Relaxed structures from a DFT study of (CH3)3CNH2 adsorbed on Ru(0001) precovered with 2.5 acac per nm²

They can include metastable forms and reference structures, such as a clean host or a free molecule. Learned potentials proposed many of the starting structures, and made any amorphous part.

A slab (C20H28O8Ru100), relaxed in rev-vdW-DF2 with the first 50 atoms held:
156
Lattice="13.5531 0 0 -6.7765 11.7373 0 0 0 27.5" pbc="T T F"
Ru 0 1.565 6
Ru 2.711 1.565 6
Ru 5.421 1.565 6
Ru 8.132 1.565 6
Ru 10.842 1.565 6
Ru -1.355 3.912 6
Ru 1.355 3.912 6
Ru 4.066 3.912 6
Ru 6.777 3.912 6
Ru 9.487 3.912 6
Ru -2.711 6.26 6
Ru 0 6.26 6
Ru 2.711 6.26 6
Ru 5.421 6.26 6
Ru 8.132 6.26 6
Ru -4.066 8.607 6
Ru -1.355 8.607 6
Ru 1.355 8.607 6
Ru 4.066 8.607 6
Ru 6.776 8.607 6
Ru -5.421 10.955 6
Ru -2.711 10.955 6
Ru 0 10.955 6
Ru 2.711 10.955 6
Ru 5.421 10.955 6
Ru 1.355 0.782 8.138
Ru 4.066 0.782 8.138
Ru 6.777 0.782 8.138
Ru 9.487 0.782 8.138
Ru 12.198 0.782 8.138
Ru 0 3.13 8.138
Ru 2.711 3.13 8.138
Ru 5.421 3.13 8.138
Ru 8.132 3.13 8.138
Ru 10.843 3.13 8.138
Ru -1.355 5.477 8.138
Ru 1.355 5.477 8.138
Ru 4.066 5.477 8.138
Ru 6.777 5.477 8.138
Ru 9.487 5.477 8.138
Ru -2.711 7.825 8.138
Ru 0 7.825 8.138
Ru 2.711 7.825 8.138
Ru 5.421 7.825 8.138
Ru 8.132 7.825 8.138
Ru -4.066 10.172 8.138
Ru -1.355 10.172 8.138
Ru 1.355 10.172 8.138
Ru 4.066 10.172 8.138
Ru 6.777 10.172 8.138
Ru 0.014 1.573 10.273
Ru 2.712 1.559 10.258
Ru 5.432 1.562 10.283
Ru 8.125 1.568 10.255
Ru 10.852 1.573 10.254
Ru -1.358 3.913 10.323
Ru 1.34 3.903 10.278
Ru 4.063 3.904 10.274
Ru 6.762 3.917 10.253
Ru 9.486 3.907 10.27
Ru -2.709 6.263 10.285
Ru -0.007 6.259 10.289
Ru 2.716 6.258 10.282
Ru 5.415 6.263 10.271
Ru 8.117 6.271 10.268
Ru -4.062 8.612 10.282
Ru -1.36 8.607 10.276
Ru 1.359 8.598 10.285
Ru 4.068 8.597 10.278
Ru 6.772 8.606 10.288
Ru -5.412 10.949 10.254
Ru 2.701 10.948 10.259
Ru -2.72 10.962 10.268
Ru 0.008 10.954 10.275
Ru 5.43 10.956 10.267
Ru 4.094 0.795 12.311
Ru 9.511 0.781 12.324
Ru 12.175 0.773 12.29
Ru 2.747 3.092 12.3
Ru 5.417 3.109 12.311
Ru 8.154 3.159 12.331
Ru 4.084 5.429 12.34
Ru 6.796 5.468 12.3
Ru 0.004 7.836 12.344
Ru 2.746 7.811 12.339
Ru 8.121 7.846 12.312
Ru -1.378 10.198 12.312
Ru 1.359 10.18 12.348
Ru 4.102 10.209 12.322
Ru 6.787 10.18 12.301
Ru 1.335 0.787 12.443
Ru 6.781 0.778 12.425
Ru 0.004 3.077 12.387
Ru 10.767 3.106 12.362
Ru 1.373 5.442 12.359
Ru -1.369 5.472 12.397
Ru 9.44 5.497 12.351
Ru -2.721 7.848 12.353
Ru -4.072 10.204 12.385
Ru 5.466 7.812 12.466
O 9.204 2.777 14.098
H 2.014 5.535 14.152
C 9.058 1.392 14.349
H 8.85 5.635 14.263
O 3.105 7.778 14.341
C 1.179 1.67 14.43
O 0.202 2.607 14.401
O -2.744 7.66 14.418
O 0.018 7.657 14.384
C 4.359 8.222 14.422
O 1.282 10.4 14.368
H 3.881 10.376 14.384
C 0.75 0.238 14.453
C 7.614 1.019 14.494
O 4.371 5.227 14.452
C -0.078 6.359 14.499
O -4.248 10.36 14.519
C -1.35 5.678 14.586
C -2.616 6.367 14.553
C 0.422 11.394 14.566
C 5.489 7.33 14.67
H -1.36 10.134 14.699
H 13.248 0.176 14.762
H 2.849 3.023 14.826
C 1.146 5.598 14.911
H 6.968 1.758 14.99
H -1.342 4.668 15.003
C 9.72 5.619 15.011
C 5.308 5.932 14.954
C 4.459 9.617 14.983
H 5.493 9.958 15.106
C -5.179 10.965 15.108
H 3.18 1.316 15.224
C 2.401 2.092 15.223
H 0.919 4.583 15.249
H 6.352 7.793 15.156
C -0.868 10.98 15.231
H 5.199 0.074 15.324
H 11.014 1.171 15.271
H 9.904 4.576 15.287
H 6.813 4.482 15.406
C 9.952 1 15.509
H 1.688 6.199 15.66
H 9.273 6.187 15.845
H 3.017 11.689 15.784
C 6.205 5.234 15.941
H 3.929 9.634 15.955
H -0.627 10.576 16.232
H 2.094 2.304 16.267
H 9.691 1.628 16.383
H 6.868 5.924 16.478
C -5.411 10.651 16.559
H 5.577 4.685 16.66
H 7.084 10.4 16.734
H -4.77 9.821 16.88
H -5.199 11.543 17.173

A slab (C20H28O8Ru100), relaxed in rev-vdW-DF2 with the first 50 atoms held:
156
Lattice="13.5531 0 0 -6.7765 11.7373 0 0 0 27.5" pbc="T T F"
Ru 0 1.565 6
Ru 2.711 1.565 6
Ru 5.421 1.565 6
Ru 8.132 1.565 6
Ru 10.842 1.565 6
Ru -1.355 3.912 6
Ru 1.355 3.912 6
Ru 4.066 3.912 6
Ru 6.777 3.912 6
Ru 9.487 3.912 6
Ru -2.711 6.26 6
Ru 0 6.26 6
Ru 2.711 6.26 6
Ru 5.421 6.26 6
Ru 8.132 6.26 6
Ru -4.066 8.607 6
Ru -1.355 8.607 6
Ru 1.355 8.607 6
Ru 4.066 8.607 6
Ru 6.776 8.607 6
Ru -5.421 10.955 6
Ru -2.711 10.955 6
Ru 0 10.955 6
Ru 2.711 10.955 6
Ru 5.421 10.955 6
Ru 1.355 0.782 8.138
Ru 4.066 0.782 8.138
Ru 6.777 0.782 8.138
Ru 9.487 0.782 8.138
Ru 12.198 0.782 8.138
Ru 0 3.13 8.138
Ru 2.711 3.13 8.138
Ru 5.421 3.13 8.138
Ru 8.132 3.13 8.138
Ru 10.843 3.13 8.138
Ru -1.355 5.477 8.138
Ru 1.355 5.477 8.138
Ru 4.066 5.477 8.138
Ru 6.777 5.477 8.138
Ru 9.487 5.477 8.138
Ru -2.711 7.825 8.138
Ru 0 7.825 8.138
Ru 2.711 7.825 8.138
Ru 5.421 7.825 8.138
Ru 8.132 7.825 8.138
Ru -4.066 10.172 8.138
Ru -1.355 10.172 8.138
Ru 1.355 10.172 8.138
Ru 4.066 10.172 8.138
Ru 6.777 10.172 8.138
Ru -0.001 1.575 10.282
Ru 2.714 1.566 10.28
Ru 5.41 1.567 10.277
Ru 8.126 1.577 10.268
Ru 10.847 1.558 10.276
Ru -1.358 3.906 10.272
Ru 1.363 3.913 10.278
Ru 4.073 3.91 10.274
Ru 6.779 3.913 10.283
Ru 9.491 3.91 10.281
Ru -2.715 6.261 10.266
Ru 0.002 6.257 10.264
Ru 2.71 6.269 10.278
Ru 5.412 6.269 10.268
Ru 8.135 6.265 10.277
Ru -4.073 8.599 10.279
Ru -1.35 8.611 10.28
Ru 1.359 8.609 10.274
Ru 4.054 8.608 10.279
Ru 6.782 8.605 10.278
Ru -5.416 10.944 10.275
Ru 2.71 10.945 10.282
Ru -2.71 10.951 10.279
Ru -0.003 10.957 10.266
Ru 5.428 10.961 10.277
Ru 1.352 0.742 12.35
Ru 6.782 0.77 12.295
Ru 9.44 0.791 12.343
Ru 12.219 0.785 12.347
Ru 8.124 3.118 12.302
Ru 0.002 3.178 12.349
Ru 2.731 3.16 12.347
Ru -1.348 5.492 12.288
Ru 1.362 5.48 12.304
Ru 4.066 5.488 12.311
Ru 6.737 5.486 12.333
Ru 9.493 5.482 12.342
Ru -0.009 7.789 12.331
Ru 5.418 7.811 12.303
Ru -4.074 10.165 12.312
Ru -1.351 10.184 12.308
Ru 4.104 10.163 12.344
Ru 6.796 10.165 12.31
Ru 4.085 0.749 12.414
Ru 5.447 3.132 12.369
Ru 10.831 3.143 12.397
Ru -2.68 7.836 12.361
Ru 1.348 10.177 12.357
Ru 2.727 7.794 12.486
Ru 8.11 7.844 12.483
H 9.348 0.215 14.218
H 0.752 1.009 14.196
O 12.08 1.015 14.387
C 2.907 1.656 14.449
C 10.993 1.763 14.416
O 2.829 2.966 14.389
H 6.611 5.05 14.362
O 9.279 5.701 14.374
C 8.25 6.553 14.412
H -0.376 7.83 14.412
C 1.728 8.528 14.41
O 1.485 9.846 14.384
O 4.376 9.996 14.446
O 5.708 2.808 14.495
O -0.139 3.582 14.459
O -2.716 8.112 14.486
C 4.174 0.964 14.631
C 11.047 3.206 14.595
C 3.082 8.005 14.661
C 8.459 7.983 14.674
C 1.657 0.936 14.889
C 9.732 1.072 14.87
C 5.375 1.682 14.98
H 10.154 3.662 15.03
C -1.27 3.854 14.966
C 6.984 5.931 14.961
C 0.588 7.715 14.981
H 8.916 1.771 15.078
H 6.165 6.648 15.085
H 0.831 6.65 15.07
C -3.783 8.414 15.095
C 4.088 8.949 15.088
H -2.685 11.717 15.098
H 3.099 7.046 15.189
H 7.631 8.472 15.195
H -4.952 11.625 15.154
H 6.79 0.178 15.544
H 1.232 1.495 15.742
H -1.905 5.763 15.665
H 9.978 0.482 15.773
H 7.229 5.456 15.931
C 6.286 1.051 16.001
C -1.337 4.896 16.048
H 0.329 8.132 15.975
H 7.046 1.771 16.326
H -0.328 5.21 16.34
C 4.751 8.765 16.427
C -3.643 9.173 16.389
H -2.695 9.728 16.41
H 5.712 9.296 16.457
H -4.491 9.853 16.55
H 4.886 7.703 16.673
H 5.717 0.684 16.868
H -1.886 4.515 16.922
H -3.641 8.453 17.227
H 4.096 9.198 17.203

A slab (C20H28O8Ru100), relaxed in rev-vdW-DF2 with the first 50 atoms held:
156
Lattice="13.5531 0 0 -6.7765 11.7373 0 0 0 27.5" pbc="T T F"
Ru 0 1.565 6
Ru 2.711 1.565 6
Ru 5.421 1.565 6
Ru 8.132 1.565 6
Ru 10.842 1.565 6
Ru -1.355 3.912 6
Ru 1.355 3.912 6
Ru 4.066 3.912 6
Ru 6.777 3.912 6
Ru 9.487 3.912 6
Ru -2.711 6.26 6
Ru 0 6.26 6
Ru 2.711 6.26 6
Ru 5.421 6.26 6
Ru 8.132 6.26 6
Ru -4.066 8.607 6
Ru -1.355 8.607 6
Ru 1.355 8.607 6
Ru 4.066 8.607 6
Ru 6.776 8.607 6
Ru -5.421 10.955 6
Ru -2.711 10.955 6
Ru 0 10.955 6
Ru 2.711 10.955 6
Ru 5.421 10.955 6
Ru 1.355 0.782 8.138
Ru 4.066 0.782 8.138
Ru 6.777 0.782 8.138
Ru 9.487 0.782 8.138
Ru 12.198 0.782 8.138
Ru 0 3.13 8.138
Ru 2.711 3.13 8.138
Ru 5.421 3.13 8.138
Ru 8.132 3.13 8.138
Ru 10.843 3.13 8.138
Ru -1.355 5.477 8.138
Ru 1.355 5.477 8.138
Ru 4.066 5.477 8.138
Ru 6.777 5.477 8.138
Ru 9.487 5.477 8.138
Ru -2.711 7.825 8.138
Ru 0 7.825 8.138
Ru 2.711 7.825 8.138
Ru 5.421 7.825 8.138
Ru 8.132 7.825 8.138
Ru -4.066 10.172 8.138
Ru -1.355 10.172 8.138
Ru 1.355 10.172 8.138
Ru 4.066 10.172 8.138
Ru 6.777 10.172 8.138
Ru -0.001 1.575 10.282
Ru 2.714 1.566 10.28
Ru 5.41 1.567 10.277
Ru 8.126 1.577 10.268
Ru 10.847 1.558 10.276
Ru -1.358 3.906 10.272
Ru 1.363 3.913 10.278
Ru 4.073 3.91 10.274
Ru 6.779 3.913 10.283
Ru 9.491 3.91 10.281
Ru -2.715 6.261 10.266
Ru 0.002 6.257 10.265
Ru 2.71 6.269 10.278
Ru 5.411 6.269 10.268
Ru 8.135 6.265 10.277
Ru -4.073 8.599 10.28
Ru -1.35 8.611 10.28
Ru 1.359 8.609 10.274
Ru 4.054 8.608 10.279
Ru 6.782 8.605 10.279
Ru -5.416 10.944 10.275
Ru 2.71 10.945 10.282
Ru -2.71 10.95 10.279
Ru -0.003 10.957 10.266
Ru 5.428 10.961 10.277
Ru 6.782 0.77 12.295
Ru 9.44 0.791 12.343
Ru 12.218 0.785 12.347
Ru 8.124 3.118 12.302
Ru 0.002 3.178 12.349
Ru 2.73 3.16 12.347
Ru -1.349 5.492 12.287
Ru 1.362 5.48 12.304
Ru 4.066 5.488 12.311
Ru 6.736 5.486 12.333
Ru 9.493 5.482 12.342
Ru -0.009 7.788 12.331
Ru 5.418 7.811 12.303
Ru -4.074 10.165 12.312
Ru -1.351 10.184 12.309
Ru 4.103 10.163 12.345
Ru 6.796 10.165 12.31
Ru 1.352 0.742 12.35
Ru 4.085 0.749 12.414
Ru 5.447 3.132 12.37
Ru 10.83 3.143 12.397
Ru -2.68 7.836 12.36
Ru 1.348 10.177 12.357
Ru 2.727 7.794 12.487
Ru 8.11 7.843 12.483
H 9.345 0.215 14.218
H 0.748 1.007 14.193
O 12.078 1.014 14.387
C 2.903 1.658 14.449
C 10.991 1.762 14.416
O 2.827 2.968 14.39
H 6.61 5.05 14.363
O 9.279 5.7 14.374
C 8.25 6.551 14.413
H -0.377 7.83 14.415
C 1.727 8.528 14.411
O 1.485 9.845 14.384
O 4.375 9.995 14.446
O 5.706 2.806 14.495
O -0.14 3.582 14.459
O -2.716 8.108 14.486
C 4.17 0.964 14.63
C 11.046 3.206 14.595
C 3.082 8.004 14.662
C 8.459 7.982 14.674
C 1.652 0.939 14.889
C 9.73 1.071 14.871
C 5.372 1.681 14.979
H 10.153 3.662 15.031
C -1.271 3.852 14.968
C 6.984 5.93 14.963
C 0.587 7.716 14.983
H 8.914 1.77 15.079
H 6.165 6.647 15.088
H 0.83 6.65 15.071
C -3.782 8.411 15.096
C 4.087 8.948 15.088
H -2.691 11.717 15.097
H 3.099 7.045 15.189
H 7.631 8.471 15.195
H -4.957 11.629 15.159
H 6.79 0.176 15.536
H 1.224 1.502 15.737
H -1.915 5.756 15.675
H 9.977 0.481 15.773
H 7.229 5.454 15.933
C 6.284 1.046 15.997
H 0.33 8.132 15.978
C -1.337 4.892 16.052
H 7.042 1.766 16.326
H -0.329 5.213 16.337
C 4.751 8.765 16.428
C -3.641 9.169 16.39
H -2.693 9.723 16.411
H 5.717 9.287 16.453
H -4.488 9.852 16.55
H 4.876 7.703 16.679
H 5.716 0.674 16.863
H -1.876 4.505 16.93
H -3.641 8.45 17.227
H 4.101 9.209 17.202

A slab (C20H28O8Ru100), relaxed in rev-vdW-DF2 with the first 50 atoms held:
156
Lattice="13.5531 0 0 -6.7765 11.7373 0 0 0 27.5" pbc="T T F"
Ru 0 1.565 6
Ru 2.711 1.565 6
Ru 5.421 1.565 6
Ru 8.132 1.565 6
Ru 10.842 1.565 6
Ru -1.355 3.912 6
Ru 1.355 3.912 6
Ru 4.066 3.912 6
Ru 6.777 3.912 6
Ru 9.487 3.912 6
Ru -2.711 6.26 6
Ru 0 6.26 6
Ru 2.711 6.26 6
Ru 5.421 6.26 6
Ru 8.132 6.26 6
Ru -4.066 8.607 6
Ru -1.355 8.607 6
Ru 1.355 8.607 6
Ru 4.066 8.607 6
Ru 6.776 8.607 6
Ru -5.421 10.955 6
Ru -2.711 10.955 6
Ru 0 10.955 6
Ru 2.711 10.955 6
Ru 5.421 10.955 6
Ru 1.355 0.782 8.138
Ru 4.066 0.782 8.138
Ru 6.777 0.782 8.138
Ru 9.487 0.782 8.138
Ru 12.198 0.782 8.138
Ru 0 3.13 8.138
Ru 2.711 3.13 8.138
Ru 5.421 3.13 8.138
Ru 8.132 3.13 8.138
Ru 10.843 3.13 8.138
Ru -1.355 5.477 8.138
Ru 1.355 5.477 8.138
Ru 4.066 5.477 8.138
Ru 6.777 5.477 8.138
Ru 9.487 5.477 8.138
Ru -2.711 7.825 8.138
Ru 0 7.825 8.138
Ru 2.711 7.825 8.138
Ru 5.421 7.825 8.138
Ru 8.132 7.825 8.138
Ru -4.066 10.172 8.138
Ru -1.355 10.172 8.138
Ru 1.355 10.172 8.138
Ru 4.066 10.172 8.138
Ru 6.777 10.172 8.138
Ru 0.003 1.574 10.279
Ru 2.718 1.567 10.274
Ru 5.413 1.568 10.273
Ru 8.132 1.575 10.281
Ru 10.847 1.558 10.278
Ru -1.361 3.903 10.27
Ru 1.358 3.914 10.278
Ru 4.073 3.908 10.27
Ru 6.776 3.909 10.278
Ru 9.487 3.91 10.282
Ru -2.712 6.259 10.269
Ru 0.002 6.256 10.266
Ru 2.708 6.267 10.278
Ru 5.412 6.271 10.269
Ru 8.135 6.267 10.283
Ru -4.075 8.599 10.283
Ru -1.358 8.611 10.282
Ru 1.358 8.607 10.272
Ru 4.055 8.608 10.278
Ru 6.777 8.603 10.274
Ru -0.006 10.947 10.272
Ru 2.711 10.945 10.277
Ru -5.417 10.954 10.267
Ru -2.706 10.958 10.28
Ru 5.425 10.959 10.279
Ru 1.361 0.74 12.306
Ru 6.788 0.766 12.322
Ru 9.458 0.786 12.339
Ru 8.131 3.121 12.303
Ru 2.712 3.161 12.347
Ru -1.35 5.486 12.288
Ru 1.362 5.481 12.302
Ru 4.063 5.489 12.306
Ru 9.496 5.473 12.343
Ru -0.017 7.792 12.333
Ru 5.411 7.811 12.302
Ru -4.086 10.19 12.314
Ru -1.369 10.168 12.304
Ru 1.354 10.161 12.341
Ru 4.102 10.161 12.343
Ru 6.807 10.188 12.313
Ru 12.245 0.785 12.357
Ru 5.422 3.123 12.356
Ru 10.826 3.134 12.397
Ru 0.008 3.162 12.352
Ru 6.736 5.477 12.354
Ru -2.695 7.832 12.368
Ru 8.107 7.852 12.435
Ru 4.05 0.755 12.473
Ru 2.722 7.79 12.48
H 9.423 0.177 14.23
H 6.556 4.89 14.225
H 7.122 0.595 14.353
O 12.145 1.024 14.401
C 5.083 1.466 14.431
C 11.039 1.74 14.442
O 5.399 2.763 14.383
O -0.162 3.66 14.435
O 9.284 5.609 14.395
C 8.224 6.399 14.431
H -0.404 7.855 14.385
C 1.71 8.54 14.405
O 1.477 9.858 14.373
O 4.384 9.974 14.44
O 2.585 3.092 14.451
O -2.821 8.1 14.505
C 11.046 3.184 14.6
C 8.35 7.836 14.646
C 3.713 1.006 14.654
C 3.055 8.004 14.662
C 9.796 1.019 14.902
C 6.954 5.728 14.896
C 6.181 0.579 14.973
C 2.679 1.952 14.996
H 10.139 3.61 15.037
C -1.297 3.885 14.955
C 0.557 7.736 14.963
C -3.932 8.398 15.037
H 8.974 1.701 15.143
H 6.139 6.424 15.112
H 0.791 6.67 15.06
H 7.487 8.301 15.129
C 4.085 8.926 15.078
H -0.891 11.266 15.09
H 3.634 0.04 15.153
H 3.06 7.044 15.188
H 0.764 1.222 15.578
H -1.977 5.783 15.65
H 10.069 0.414 15.786
H 7.2 5.128 15.793
H 6.517 0.993 15.944
C -1.392 4.928 16.035
H 0.286 8.159 15.951
H -4.69 10.135 16.042
C 1.678 1.614 16.065
C -3.924 9.358 16.197
H -0.391 5.266 16.329
H -2.935 9.819 16.31
C 4.772 8.712 16.401
H 5.727 9.253 16.429
H 1.385 2.534 16.589
H 4.922 7.644 16.612
H 2.058 0.866 16.774
H -1.934 4.536 16.909
H -4.185 8.826 17.128
H 4.126 9.112 17.202

A slab (C24H39NO8Ru100), relaxed in rev-vdW-DF2 with the first 50 atoms held:
172
Lattice="13.5531 0 0 -6.7765 11.7373 0 0 0 25" pbc="T T F"
Ru 0 1.565 6
Ru 2.711 1.565 6
Ru 5.421 1.565 6
Ru 8.132 1.565 6
Ru 10.842 1.565 6
Ru -1.355 3.912 6
Ru 1.355 3.912 6
Ru 4.066 3.912 6
Ru 6.777 3.912 6
Ru 9.487 3.912 6
Ru -2.711 6.26 6
Ru 0 6.26 6
Ru 2.711 6.26 6
Ru 5.421 6.26 6
Ru 8.132 6.26 6
Ru -4.066 8.607 6
Ru -1.355 8.607 6
Ru 1.355 8.607 6
Ru 4.066 8.607 6
Ru 6.776 8.607 6
Ru -5.421 10.955 6
Ru -2.711 10.955 6
Ru 0 10.955 6
Ru 2.711 10.955 6
Ru 5.421 10.955 6
Ru 1.355 0.782 8.138
Ru 4.066 0.782 8.138
Ru 6.777 0.782 8.138
Ru 9.487 0.782 8.138
Ru 12.198 0.782 8.138
Ru 0 3.13 8.138
Ru 2.711 3.13 8.138
Ru 5.421 3.13 8.138
Ru 8.132 3.13 8.138
Ru 10.843 3.13 8.138
Ru -1.355 5.477 8.138
Ru 1.355 5.477 8.138
Ru 4.066 5.477 8.138
Ru 6.777 5.477 8.138
Ru 9.487 5.477 8.138
Ru -2.711 7.825 8.138
Ru 0 7.825 8.138
Ru 2.711 7.825 8.138
Ru 5.421 7.825 8.138
Ru 8.132 7.825 8.138
Ru -4.066 10.172 8.138
Ru -1.355 10.172 8.138
Ru 1.355 10.172 8.138
Ru 4.066 10.172 8.138
Ru 6.777 10.172 8.138
Ru 1.363 3.923 10.245
Ru 0.007 1.566 10.27
Ru 2.717 1.568 10.284
Ru 5.416 1.554 10.317
Ru 8.142 1.576 10.276
Ru 10.852 1.556 10.28
Ru -1.365 3.907 10.258
Ru 4.076 3.915 10.267
Ru 6.764 3.919 10.278
Ru 9.488 3.91 10.276
Ru -2.693 6.252 10.272
Ru 0.009 6.266 10.258
Ru 2.72 6.264 10.278
Ru 5.425 6.266 10.258
Ru 8.137 6.252 10.293
Ru -4.068 8.603 10.271
Ru -1.348 8.598 10.262
Ru 1.362 8.614 10.274
Ru 4.071 8.618 10.27
Ru 6.787 8.614 10.265
Ru -5.421 10.95 10.266
Ru -2.709 10.944 10.274
Ru -0.003 10.941 10.27
Ru 5.432 10.949 10.299
Ru 2.712 10.954 10.284
Ru 6.799 0.726 12.322
Ru 1.359 0.78 12.3
Ru 9.432 0.782 12.327
Ru 12.201 0.851 12.347
Ru 0.03 3.136 12.346
Ru 2.73 3.13 12.339
Ru 8.054 3.132 12.333
Ru 1.362 5.501 12.299
Ru 9.529 5.456 12.347
Ru -2.698 7.837 12.313
Ru 0.003 7.795 12.318
Ru 2.712 7.791 12.313
Ru 8.19 7.8 12.332
Ru 5.432 7.862 12.345
Ru -4.05 10.139 12.305
Ru -1.389 10.121 12.319
Ru 1.344 10.112 12.347
Ru 4.05 0.704 12.402
Ru 5.402 3.064 12.432
Ru 10.775 3.095 12.427
Ru -1.327 5.484 12.397
Ru 4.051 5.512 12.389
Ru 6.783 5.494 12.392
Ru 4.055 10.186 12.357
Ru 6.821 10.216 12.487
O 8.29 0.541 14.133
O 11.822 2.065 14.142
O 3.933 3.307 14.1
O 6.772 3.263 14.072
O 10.329 4.466 14.114
C -0.622 2.875 14.38
C 6.676 4.623 14.389
C 4.043 4.671 14.361
C -2.032 5.096 14.417
C 5.364 5.252 14.426
O 5.729 8.16 14.359
C 6.731 9.049 14.404
O 1.25 9.426 14.371
C -0.822 4.317 14.483
O 4.077 10.448 14.464
H 2.688 0.155 14.56
N 3.588 0.652 14.613
H 8.401 7.628 14.574
C 6.448 10.481 14.615
H 3.379 1.655 14.749
H -1.095 10.617 14.756
H 5.39 6.238 14.896
H 0.645 1.263 15.031
H 0.004 4.84 14.972
H 2.006 4.981 15.004
H -2.924 6.986 14.961
C 7.988 8.534 15.078
H -4.773 9.293 15.112
C 5.116 10.762 15.101
H -6.317 10.99 15.177
H 6.033 1.395 15.328
H 8.631 4.742 15.329
H -2.606 9.811 15.255
C 8.516 0.468 15.412
C 0.365 2.275 15.358
H 1.278 2.882 15.418
C 3.029 5.184 15.356
C -2.18 6.272 15.355
H 9.851 2.127 15.537
C 7.587 5.006 15.534
H 3.137 6.269 15.484
H -1.226 6.807 15.469
C 1.389 9.733 15.597
C -1.846 10.544 15.567
H 7.513 6.078 15.74
C 4.314 0.172 15.839
H 8.18 2.482 15.973
C 8.974 1.728 16.075
H 7.729 8.22 16.108
C 1.556 11.031 16.132
C 5.372 1.213 16.185
H 0.85 7.73 16.163
H 3.172 4.688 16.337
H -2.522 5.923 16.349
H 11.575 0.701 16.366
H -0.082 2.207 16.37
H 4.902 2.175 16.447
H 7.25 4.47 16.442
H -1.339 10.163 16.467
C 4.964 11.354 16.474
H 2.494 8.222 16.624
C 1.447 8.565 16.553
H -4.265 11.057 16.751
C 3.289 0.068 16.98
H 5.976 0.871 17.039
H 4.084 10.926 16.969
H 9.214 1.583 17.137
H 5.864 11.199 17.084
H 2.797 1.038 17.155
H 1.683 11.093 17.215
H 1.108 8.836 17.563
H -2.992 11.499 17.914
